Relaxed surfaces of AsSc3Te2 (R-3m)

Miller indices refer to the conventional cell with roughly a = 4.0 Å, c = 29.7 Å. A slab's termination, or an adsorbate's site, needn't be the most stable one. Unless it was free, the lattice is the bulk crystal's, which may come from another functional.

A (01-12) slab (5 As, 15 Sc and 10 Te atoms), relaxed in r2SCAN+rVV10:
30
Lattice="4.0021 0 0 0 10.4056 0 0 0 31.4604" pbc="T T F"
Te 0 2.096 7.347
Sc 2.001 0.115 8.419
As 0 8.814 8.925
Sc 2.001 3.394 8.986
Sc 2.001 7.298 9.886
Te 0 5.115 10.32
Te 2.001 1.373 10.959
Sc 0 9.68 11.579
Sc 0 2.937 12.342
As 2.001 8.076 12.395
Sc 0 6.442 13.135
Te 2.001 4.377 13.861
Te 0 0.651 14.218
Sc 2.001 8.957 14.926
Sc 2.001 2.124 15.73
As 0 7.327 15.73
Sc 2.001 5.697 16.534
Te 0 3.598 17.242
Te 2.001 10.277 17.599
Sc 0 8.213 18.326
Sc 0 1.311 19.118
As 2.001 6.578 19.065
Sc 0 4.974 19.882
Te 2.001 2.876 20.502
Te 0 9.539 21.14
Sc 2.001 7.356 21.575
Sc 2.001 0.855 22.474
As 0 5.84 22.536
Sc 2.001 4.133 23.041
Te 0 2.152 24.113

A (01-15) slab (10 As, 30 Sc and 20 Te atoms), relaxed in r2SCAN+rVV10:
60
Lattice="8.0042 0 0 2.001 11.675 0 0 0 29.9597" pbc="T T F"
Sc 5.995 1.29 7.986
Te 8.007 10.255 8.27
Te 4.004 10.428 8.392
As 4.012 6.432 8.913
As 7.995 6.481 8.916
Sc 2.061 8.216 8.896
Sc 5.947 8.215 8.898
Te 3.921 2.6 9.197
Te 8.086 2.587 9.19
Sc 6.022 4.719 9.475
Sc 1.982 4.785 9.456
Sc 6.057 11.478 10.253
Sc 9.953 11.47 10.256
Te 1.995 8.837 11.642
Te 6.009 8.84 11.643
Sc 4.005 6.606 11.693
Sc 8.001 6.603 11.688
As 2.001 4.819 12.069
As 6.003 4.809 12.085
Te 2.001 0.769 12.212
Te 6.004 0.782 12.24
Sc 3.993 3.006 12.246
Sc 8.014 3.007 12.245
Sc 3.999 9.816 13.474
Sc 8.007 9.802 13.504
Te 4.005 7.103 14.616
Te 8.001 7.098 14.615
Sc 2.004 4.896 14.741
Sc 6 4.893 14.767
As 4.002 3.101 14.98
As 8.004 3.101 14.98
Sc 2.004 1.309 15.193
Sc 6 1.305 15.219
Te 2.004 10.779 15.344
Te 6 10.774 15.344
Sc 1.998 8.074 16.456
Sc 6.006 8.061 16.485
Sc 4.012 3.196 17.713
Sc 7.994 3.194 17.715
Te 2 5.419 17.72
Te 6.003 5.433 17.747
As 2.001 1.393 17.875
As 6.003 1.382 17.891
Te 3.996 9.036 18.317
Te 8.01 9.039 18.317
Sc 2.004 11.273 18.272
Sc 6 11.27 18.267
Sc 3.948 6.399 19.707
Sc 8.056 6.406 19.704
Sc 6.022 1.417 20.504
Sc 1.982 1.482 20.485
Te 4.084 3.602 20.763
Te 7.923 3.615 20.769
As 2.01 11.395 21.044
As 5.993 11.444 21.047
Sc 4.059 9.661 21.061
Sc 7.944 9.66 21.063
Te 6.001 7.448 21.568
Te 1.999 7.621 21.69
Sc 2.009 4.912 21.974

A (01-18) slab (5 As, 15 Sc and 10 Te atoms), relaxed in r2SCAN+rVV10:
30
Lattice="4.0021 0 0 0 13.7244 0 0 0 26.1694" pbc="T T F"
Te 0 5.064 7.365
As 0 9.009 7.92
Sc 2.001 7.131 8.015
Sc 0 2.277 8.118
Te 0 13.08 8.133
Sc 2.001 10.755 8.236
Te 2.001 2.766 10.033
Sc 2.001 13.595 10.318
Sc 0 4.95 10.384
As 2.001 6.751 10.605
Sc 0 8.563 10.674
Te 2.001 10.745 11.059
Te 0 0.378 12.458
Sc 2.001 2.559 12.964
As 0 4.388 13.085
Sc 0 11.25 13.085
Sc 2.001 6.217 13.206
Te 0 8.399 13.712
Te 2.001 11.756 15.11
Sc 0 0.214 15.496
As 2.001 2.026 15.565
Sc 0 3.826 15.785
Sc 2.001 8.906 15.852
Te 2.001 6.01 16.136
Sc 2.001 11.746 17.934
Te 0 9.421 18.037
Sc 0 6.499 18.051
Sc 2.001 1.645 18.154
As 0 13.492 18.249
Te 0 3.713 18.804

A (0 1 -1 11) slab (10 As, 30 Sc and 20 Te atoms), relaxed in r2SCAN+rVV10 with the first 22 atoms held:
60
Lattice="8.0042 0 0 2.001 16.2616 0 0 0 25.8154" pbc="T T F"
Sc 4.002 7.207 11.122
Sc 8.004 7.207 11.122
Sc 2.001 12.204 11.826
Sc 6.003 12.204 11.826
Te 2.001 15.119 11.775
Te 6.003 15.119 11.775
Te 2.001 9.288 11.878
Te 6.003 9.288 11.878
Sc 2.001 0.939 12.531
Sc 6.003 0.939 12.531
As 4.002 2.719 12.908
As 8.004 2.719 12.908
Sc 2.001 4.498 13.285
Sc 6.003 4.498 13.285
Te 4.002 12.411 13.937
Te 8.004 12.411 13.937
Te 4.002 6.58 14.041
Te 8.004 6.58 14.041
Sc 4.002 9.495 13.989
Sc 8.004 9.495 13.989
Sc 2.001 14.492 14.693
Sc 6.003 14.492 14.693
Te 8.003 4.377 7.273
Te 2.003 15.027 7.452
Sc 8.004 1.54 7.813
Sc 1.849 6.4 8.372
Sc 6.156 6.401 8.372
As 4.001 8.05 8.412
As 8.006 8.247 8.511
Sc 2.074 9.805 9.141
Sc 5.931 9.792 9.145
Te 2.128 1.608 9.569
Te 5.876 1.603 9.569
Te 4.013 12.035 9.58
Te 7.993 12.025 9.582
Sc 3.868 14.937 9.681
Sc 8.139 14.919 9.678
Sc 8.003 3.677 10.322
Sc 4.003 3.663 10.482
As 2.004 5.417 10.785
As 6 5.417 10.785
As 1.998 0.02 15.03
As 6.006 0.02 15.03
Sc 8.003 1.774 15.333
Sc 4.003 1.76 15.493
Sc 2.135 6.762 16.134
Sc 5.868 6.78 16.137
Te 1.874 3.829 16.246
Te 6.13 3.835 16.246
Te 1.99 9.664 16.235
Te 6.015 9.674 16.234
Sc 3.93 11.894 16.675
Sc 8.077 11.906 16.67
As 6.001 13.452 17.305
As 2.002 13.649 17.403
Sc 4.154 15.299 17.444
Sc 7.851 15.298 17.443
Sc 4.002 3.897 18.003
Te 4 6.672 18.363
Te 4.003 1.061 18.543
